Relaxed structures: P21/m HfTe3(001) on P63/mcm Zr5Al3C(10-10)

6 cells of HfTe3(001) on 3 of Zr5Al3C(10-10), with [120] along [1-213]; the film is strained by +2.1% and −1.7% in the plane and −0.1% along its normal. The learned potential PET-MAD placed the film on the substrate, for up to three pairs of terminations. DFT then relaxed up to 6 Å on each side of the interface, with the rest of the substrate held and the rest of the film rigid, and the same atoms of each slab alone.

The interface (36 Al, 12 C, 24 Hf, 72 Te and 60 Zr atoms), relaxed in r2SCAN+rVV10:
204
Lattice="5.6168 8.2969 0 -11.2337 8.2969 0 0 0 44.8" pbc="T T F"
Al 1.403 2.499 6.532
Al -7.023 5.797 6.537
Al -1.407 5.797 6.537
Al -4.214 10.796 6.532
Al 1.403 10.796 6.532
Al -7.023 14.094 6.537
Zr -11.227 8.296 7.034
Zr -8.427 8.298 7.03
Zr -5.61 8.296 7.034
Zr -2.811 8.298 7.03
Zr 0.007 8.296 7.034
Zr 2.806 8.298 7.03
Zr -1.401 3.215 7.854
Zr -4.207 5.079 7.854
Zr 1.41 5.079 7.854
Zr -7.018 11.512 7.854
Zr -1.401 11.512 7.854
Zr -4.207 13.376 7.854
Zr 1.406 2.278 9.403
C -2.807 4.147 9.434
C 0.001 4.146 9.436
Zr -7.017 6.014 9.404
Zr -1.4 6.014 9.404
Al -9.827 7.496 9.398
Al -4.21 7.496 9.398
Al 1.407 7.496 9.398
Al -7.022 9.095 9.394
Al -1.405 9.095 9.394
Al 4.211 9.095 9.394
Zr -4.21 10.575 9.403
Zr 1.406 10.575 9.403
C -8.424 12.444 9.434
C -5.616 12.443 9.436
C -2.807 12.443 9.434
C 0.001 12.443 9.436
Zr -7.017 14.31 9.404
Zr -1.403 3.213 11.028
Zr -4.21 5.08 11.028
Zr 1.407 5.08 11.028
Zr -7.02 11.51 11.028
Zr -1.403 11.51 11.028
Zr -4.21 13.377 11.028
Zr 0 0 11.796
Zr -8.425 8.297 11.796
Zr -5.617 8.297 11.796
Zr -2.808 8.297 11.796
Zr 0 8.297 11.796
Zr 2.808 8.297 11.796
Al 1.404 2.486 12.28
Al -7.021 5.811 12.28
Al -1.404 5.811 12.28
Al -4.213 10.783 12.28
Al 1.404 10.783 12.28
Al -7.021 14.107 12.28
Al -1.404 1.662 13.708
Al -4.213 6.635 13.708
Al 1.404 6.635 13.708
Al -7.021 9.959 13.708
Al -1.404 9.959 13.708
Al -4.213 14.932 13.708
Zr -5.617 4.148 14.192
Zr -2.808 4.148 14.192
Zr 0 4.148 14.192
Zr 2.808 4.148 14.192
Zr -5.617 12.445 14.192
Zr -2.808 12.445 14.192
Zr 4.211 7.345 14.939
Zr -1.405 7.402 14.91
Zr 1.398 9.231 14.924
Zr -7.018 7.342 14.997
Zr -9.798 9.239 14.956
Zr -4.23 9.237 14.976
C 0.015 0.02 16.482
Al -4.414 3.324 16.548
Al -1.281 5.069 16.454
C -2.798 8.29 16.526
C 0.001 8.311 16.52
C 2.802 8.342 16.507
Zr -1.382 1.884 16.566
Al 1.58 3.382 16.637
Zr 1.416 6.446 16.615
C -5.615 8.245 16.589
C -8.415 8.275 16.613
Zr -7 10.132 16.59
Zr -1.434 10.171 16.567
Zr -4.214 14.723 16.573
Zr -4.209 6.41 16.659
Al -4.286 11.715 16.743
Al -6.975 13.156 16.744
Al -1.471 13.205 16.706
Zr 4.207 7.386 18.034
Zr -1.384 7.357 18.081
Zr -9.855 9.241 18.093
Zr -4.205 9.211 18.105
Zr 1.415 9.277 18.084
Zr -7.021 7.324 18.171
Zr -2.739 4.083 18.544
Zr -0.046 4.191 18.804
Zr -5.541 4.258 19.118
Zr 2.794 4.274 19.262
Al -1.365 9.81 19.268
Zr -2.843 12.39 19.253
Al -4.406 14.94 19.332
Al -1.351 1.582 19.383
Al -7.056 9.998 19.383
Al 1.424 6.906 19.464
Zr -5.633 12.427 19.457
Al -3.879 6.64 19.559
Te 4.267 6.524 20.745
Te -8.588 8.3 20.741
Te -4.635 9.944 20.837
Te -3.199 3.998 21.193
Te 0.61 5.202 21.283
Te -1.024 11.105 21.37
Te -5.83 6.312 21.731
Te -2.118 7.503 21.785
Te 1.641 8.763 21.784
Te -0.301 1.764 21.906
Te -4.02 13.286 21.933
Te -7.722 11.56 21.96
Hf -3.582 5.692 23.522
Hf 0.136 7.032 23.523
Hf -5.371 11.195 23.493
Hf 3.837 8.315 23.554
Hf -9.237 9.771 23.582
Hf -1.722 12.711 23.559
Te -8.286 7.163 24.545
Te -4.567 8.527 24.528
Te -2.7 2.969 24.584
Te 1.065 4.342 24.601
Te -0.829 9.905 24.607
Te -6.424 14.029 24.554
Te 0.086 0.926 25.631
Te -5.479 5.11 25.625
Te -1.76 6.476 25.62
Te 1.963 7.837 25.644
Te -7.337 10.618 25.599
Te -3.61 12.013 25.63
Hf -0.832 3.724 26.772
Hf 2.913 5.106 26.772
Hf -6.449 7.872 26.772
Hf -2.704 9.255 26.772
Hf 1.04 10.638 26.772
Hf -4.577 14.786 26.772
Te -3.182 4.362 28.403
Te 0.562 5.744 28.403
Te 4.307 7.127 28.403
Te -8.799 8.51 28.403
Te -5.055 9.893 28.403
Te -1.31 11.276 28.403
Te -2.235 1.729 28.456
Te 1.509 3.112 28.456
Te -7.852 5.878 28.456
Te -4.107 7.26 28.456
Te -0.363 8.643 28.456
Te -5.98 12.792 28.456
Te 0.078 0.934 31.802
Te -5.539 5.082 31.802
Te -1.794 6.465 31.802
Te 1.95 7.848 31.802
Te -7.411 10.614 31.802
Te -3.667 11.996 31.802
Te -0.854 3.833 31.866
Te 2.891 5.216 31.866
Te -6.47 7.981 31.866
Te -2.726 9.364 31.866
Te 1.019 10.747 31.866
Te -4.598 14.895 31.866
Hf -3.205 4.474 33.494
Hf 0.54 5.857 33.494
Hf 4.285 7.239 33.494
Hf -8.821 8.622 33.494
Hf -5.077 10.005 33.494
Hf -1.332 11.388 33.494
Te -2.256 1.705 34.657
Te 1.489 3.088 34.657
Te -7.873 5.854 34.657
Te -4.128 7.237 34.657
Te -0.384 8.62 34.657
Te -6.001 12.768 34.657
Te -5.072 3.784 35.659
Te -1.328 5.167 35.659
Te 2.417 6.55 35.659
Te -10.689 7.933 35.659
Te -6.944 9.316 35.659
Te -3.2 10.698 35.659
Hf -0.385 2.4 36.835
Hf -6.002 6.549 36.835
Hf -2.257 7.931 36.835
Hf 1.487 9.314 36.835
Hf -7.874 12.08 36.835
Hf -4.13 13.463 36.835
Te -2.738 3.046 38.47
Te 1.007 4.429 38.47
Te -3.656 5.914 38.496
Te -8.355 7.194 38.47
Te 0.088 7.297 38.496
Te -4.61 8.577 38.47
Te 3.833 8.68 38.496
Te -0.866 9.96 38.47
Te -9.273 10.063 38.496
Te -5.529 11.446 38.496
Te -1.784 12.829 38.496
Te -6.483 14.108 38.47

The strained slab of P21/m HfTe3(001) alone (24 Hf and 72 Te atoms), relaxed in r2SCAN+rVV10:
96
Lattice="5.6168 8.2969 0 -11.2337 8.2969 0 0 0 30.24" pbc="T T F"
Te -0.072 2.293 6.765
Te -4.738 3.775 6.766
Te -0.995 5.159 6.762
Te -5.688 6.44 6.765
Te 2.751 6.54 6.764
Te -1.943 7.825 6.769
Te -10.356 7.926 6.762
Te 1.801 9.204 6.764
Te -6.61 9.306 6.767
Te -2.867 10.69 6.764
Te -7.559 11.971 6.763
Te -3.816 13.354 6.766
Hf -3.343 5.802 8.411
Hf 0.401 7.184 8.411
Hf 4.146 8.568 8.411
Hf -8.96 9.951 8.41
Hf -5.215 11.334 8.412
Hf -1.471 12.716 8.412
Te -2.405 3.033 9.585
Te 1.339 4.415 9.584
Te -8.022 7.18 9.585
Te -4.278 8.563 9.586
Te -0.533 9.947 9.586
Te -6.15 14.094 9.585
Te 0.402 0.962 10.586
Te -5.215 5.11 10.588
Te -1.471 6.492 10.588
Te 2.273 7.875 10.587
Te -7.088 10.641 10.588
Te -3.343 12.024 10.588
Hf -0.532 3.724 11.753
Hf 3.212 5.106 11.753
Hf -6.149 7.872 11.753
Hf -2.405 9.255 11.753
Hf 1.34 10.638 11.753
Hf -4.277 14.786 11.753
Te -1.935 1.729 13.438
Te 1.809 3.112 13.438
Te -2.883 4.361 13.385
Te 0.862 5.744 13.385
Te -7.552 5.877 13.438
Te 4.606 7.127 13.385
Te -3.808 7.26 13.438
Te -8.5 8.51 13.385
Te -0.063 8.643 13.438
Te -4.755 9.893 13.385
Te -1.01 11.275 13.385
Te -5.68 12.791 13.438
Te 0.378 0.934 16.783
Te -0.554 3.833 16.847
Te -5.239 5.082 16.783
Te 3.191 5.215 16.847
Te -1.495 6.465 16.783
Te 2.25 7.848 16.783
Te -6.171 7.981 16.847
Te -2.426 9.364 16.847
Te -7.112 10.614 16.783
Te 1.318 10.747 16.847
Te -3.367 11.996 16.783
Te -4.298 14.895 16.847
Hf -2.905 4.474 18.476
Hf 0.84 5.856 18.476
Hf 4.584 7.239 18.476
Hf -8.522 8.622 18.476
Hf -4.777 10.005 18.476
Hf -1.033 11.388 18.476
Te -1.956 1.705 19.639
Te 1.788 3.088 19.639
Te -7.573 5.854 19.639
Te -3.829 7.237 19.639
Te -0.084 8.619 19.639
Te -5.701 12.768 19.639
Te -4.772 3.784 20.641
Te -1.028 5.167 20.641
Te 2.717 6.55 20.641
Te -10.389 7.933 20.641
Te -6.645 9.316 20.641
Te -2.9 10.698 20.641
Hf -0.085 2.4 21.816
Hf -5.702 6.548 21.816
Hf -1.958 7.931 21.816
Hf 1.787 9.314 21.816
Hf -7.574 12.08 21.816
Hf -3.83 13.463 21.816
Te -2.438 3.046 23.451
Te 1.306 4.429 23.451
Te -3.357 5.914 23.478
Te -8.055 7.194 23.451
Te 0.388 7.297 23.478
Te -4.311 8.577 23.451
Te 4.132 8.68 23.478
Te -0.566 9.96 23.451
Te -8.974 10.063 23.478
Te -5.229 11.445 23.478
Te -1.485 12.828 23.478
Te -6.183 14.108 23.451
